Relaxed structures: Hg0.375Zn0.0625Cd0.5625Te/CdTe on CdTe(001)

Each layer is strained to the substrate's lattice, and an alloy is one quasirandom cell.

Bulk Hg0.375Zn0.0625Cd0.5625Te, strained in its (001) plane (9 Cd, 6 Hg, 16 Te and 1 Zn atoms), relaxed in r2SCAN+rVV10:
32
Lattice="9.232 0 0 0 9.232 0 0 0 12.9349" pbc="T T T"
Hg 0.016 0.03 0.776
Hg 4.6 0.03 0.772
Cd 0.013 4.588 0.775
Hg 4.599 4.586 0.77
Te 2.309 0 2.425
Te 6.922 0.007 2.399
Te 2.305 4.616 2.42
Te 6.926 4.609 2.396
Hg 2.307 2.309 4.044
Cd 6.923 2.308 4.03
Cd 6.923 6.923 4.04
Hg 2.308 6.924 4.052
Te 4.62 2.313 5.662
Te 9.223 2.308 5.666
Te 0 6.924 5.696
Te 4.613 6.921 5.693
Cd 0.031 0.017 7.308
Hg 4.589 0.017 7.313
Cd 0.028 4.599 7.31
Cd 4.586 4.6 7.313
Te 6.933 0.001 8.903
Te 6.924 4.614 8.896
Te 2.304 0.107 8.996
Te 2.307 4.508 8.991
Zn 2.307 2.308 10.507
Cd 6.927 2.308 10.522
Cd 2.308 6.923 10.497
Cd 6.927 6.922 10.51
Te 0.109 2.313 12.025
Te 4.509 2.307 12.018
Te 0.004 6.918 12.121
Te 4.615 6.925 12.113

A superlattice of the two layers (36 Cd, 11 Hg, 48 Te and 1 Zn atoms), relaxed in r2SCAN:
96
Lattice="9.232 0 0 0 9.232 0 0 0 38.9863" pbc="T T T"
Hg 0.001 0.006 0.792
Hg 4.615 0.005 0.79
Hg 4.613 4.611 0.786
Cd 9.227 4.617 0.793
Te 2.304 4.623 2.415
Te 6.926 4.63 2.433
Te 2.309 9.224 2.422
Te 6.923 9.218 2.437
Hg 2.308 2.309 4.037
Cd 6.922 2.308 4.033
Hg 2.309 6.923 4.064
Cd 6.923 6.923 4.084
Te 4.617 2.312 5.663
Te 9.227 2.308 5.665
Te 0.01 6.923 5.718
Te 4.604 6.92 5.715
Cd 0.036 0.022 7.314
Hg 4.583 0.021 7.321
Cd 0.034 4.593 7.317
Cd 4.582 4.593 7.321
Te 6.934 0.001 8.904
Te 6.924 4.613 8.897
Te 2.303 0.108 9.005
Te 2.307 4.505 9
Zn 2.308 2.307 10.513
Cd 6.928 2.308 10.522
Cd 2.308 6.923 10.5
Cd 6.928 6.922 10.512
Te 0.11 2.313 12.023
Te 4.51 2.307 12.015
Te 0.005 6.917 12.124
Te 4.615 6.924 12.116
Hg 0.019 0.034 13.708
Hg 4.596 0.034 13.704
Cd 0.016 4.583 13.71
Hg 4.595 4.581 13.702
Te 6.922 0.018 15.322
Te 6.926 4.595 15.318
Te 2.309 0.006 15.364
Te 2.305 4.61 15.36
Cd 6.921 6.922 16.932
Hg 2.307 2.309 16.994
Cd 6.922 2.308 16.97
Hg 2.308 6.923 16.981
Te 4.628 2.308 18.617
Te 9.217 2.308 18.617
Te 4.635 6.924 18.597
Te 9.21 6.924 18.597
Cd 4.618 4.62 20.234
Cd 9.228 4.62 20.234
Cd 4.619 9.228 20.234
Cd 9.228 9.228 20.234
Te 2.307 4.618 21.859
Te 6.923 4.618 21.869
Te 2.308 9.23 21.859
Te 6.923 9.231 21.869
Cd 2.308 2.308 23.486
Cd 6.924 2.308 23.495
Cd 2.307 6.924 23.49
Cd 6.923 6.924 23.497
Te 0.002 2.308 25.12
Te 4.613 2.308 25.12
Te 0.001 6.924 25.122
Te 4.613 6.925 25.122
Cd 0 0.001 26.75
Cd 4.615 0.001 26.749
Cd 0 4.616 26.749
Cd 4.615 4.616 26.749
Te 2.308 0.001 28.378
Te 6.924 0.001 28.377
Te 2.308 4.616 28.378
Te 6.924 4.616 28.377
Cd 2.308 2.308 30.005
Cd 6.924 2.308 30.005
Cd 2.308 6.924 30.005
Cd 6.924 6.924 30.004
Te 0 2.308 31.633
Te 4.616 2.308 31.633
Te 0 6.925 31.632
Te 4.616 6.925 31.633
Cd 0.001 0 33.26
Cd 4.615 0 33.26
Cd 0.001 4.617 33.259
Cd 4.615 4.616 33.259
Te 2.308 4.618 34.889
Te 6.924 4.619 34.887
Te 2.308 9.23 34.89
Te 6.924 9.23 34.887
Cd 2.305 2.308 36.512
Cd 6.928 2.308 36.507
Cd 2.306 6.925 36.522
Cd 6.927 6.925 36.519
Te 4.619 2.307 38.134
Te 9.23 2.316 38.142
Te 4.618 6.925 38.139
Te 9.231 6.92 38.144
